Relaxed surfaces of SnP2O7 (P-1)

Miller indices refer to the conventional cell with roughly a = 5.1 Å, b = 6.7 Å, c = 8.3 Å, alpha = 68.4°, beta = 88.4°, gamma = 88.5°. A slab's termination, or an adsorbate's site, needn't be the most stable one. Unless it was free, the lattice is the bulk crystal's, which may come from another functional.

A (001) slab (28 O, 8 P and 4 Sn atoms), relaxed in r2SCAN+rVV10:
40
Lattice="5.0679 0 0 0.1615 6.7182 0 0 0 30.1123" pbc="T T F"
O 2.407 2.059 8.05
O 1.583 4.398 8.711
O 5.094 2.571 8.988
O 0.217 6.507 8.976
P 1.529 2.836 9.054
Sn 3.701 1.23 9.535
P 1.302 5.677 9.642
O 2.66 6.352 9.688
O 2.223 2.526 10.384
O 0.881 5.137 11.002
O 4.416 1.15 11.423
O 2.362 0.179 12.526
P 3.795 0.636 12.716
O 3.083 4.064 12.79
Sn 1.443 5.235 12.959
O 0.406 3.538 13.334
O 4.835 6.318 13.382
O 3.725 1.828 13.756
P 4.025 3.388 13.775
O 1.872 5.548 14.912
O 3.769 3.779 15.2
P 1.615 5.94 16.337
O 1.754 0.782 16.357
O 0.805 3.01 16.73
O 0.166 5.789 16.778
Sn 4.197 4.093 17.153
O 2.557 5.264 17.323
P 1.684 1.973 17.397
O 3.117 2.431 17.587
O 1.062 1.459 18.689
O 4.759 4.19 19.111
O 3.255 0.083 19.728
O 2.981 2.976 20.425
P 4.338 3.651 20.47
Sn 1.777 1.38 20.577
O 0.385 0.039 21.125
O 0.355 2.821 21.137
P 4.111 6.492 21.059
O 4.057 4.93 21.401
O 3.072 0.55 22.063

A (001) slab (42 O, 12 P and 6 Sn atoms), relaxed in r2SCAN+rVV10 with the first 22 atoms held:
60
Lattice="5.0679 0 0 0.1615 6.7182 0 0 0 37.8682" pbc="T T F"
O 1.901 5.607 14.896
O 3.739 3.721 15.217
P 1.589 5.982 16.317
O 1.678 0.832 16.354
O 5.2 5.787 16.707
O 0.798 3.056 16.89
Sn 4.149 4.113 17.153
O 2.534 5.329 17.315
P 1.676 1.966 17.465
O 3.122 2.412 17.605
O 1.127 1.349 18.74
O 4.543 4.37 19.128
O 2.547 3.306 20.263
P 3.993 3.753 20.403
O 3.135 0.39 20.553
Sn 1.521 1.605 20.716
O 4.872 2.662 20.978
O 0.631 6.649 21.161
O 3.991 4.886 21.515
P 4.242 6.455 21.551
O 1.931 1.998 22.652
O 3.768 0.112 22.972
O 2.416 2.032 8.039
O 1.591 4.37 8.704
O 5.103 2.542 8.973
P 1.537 2.808 9.043
O 0.224 6.476 8.971
Sn 3.71 1.202 9.523
P 1.311 5.648 9.637
O 2.668 6.324 9.677
O 2.231 2.498 10.374
O 0.893 5.107 10.998
O 4.429 1.133 11.409
O 2.367 0.163 12.493
P 3.798 0.619 12.697
O 3.083 4.051 12.8
Sn 1.445 5.227 12.959
O 0.406 3.537 13.373
O 4.831 6.298 13.369
O 3.725 1.807 13.738
P 4.018 3.367 13.785
P 1.651 2.352 24.083
O 1.944 3.911 24.13
O 0.195 2.181 24.495
O 1 6.138 24.499
Sn 4.224 0.491 24.909
O 2.586 1.668 25.068
P 1.872 5.1 25.171
O 3.303 5.556 25.375
O 1.24 4.586 26.459
O 4.777 0.612 26.871
O 3.438 3.221 27.494
P 4.359 0.071 28.231
O 3.163 6.113 28.191
Sn 1.959 4.517 28.345
P 4.132 2.911 28.825
O 0.567 3.177 28.895
O 0.538 5.961 28.897
O 4.078 1.348 29.164
O 3.253 3.686 29.829
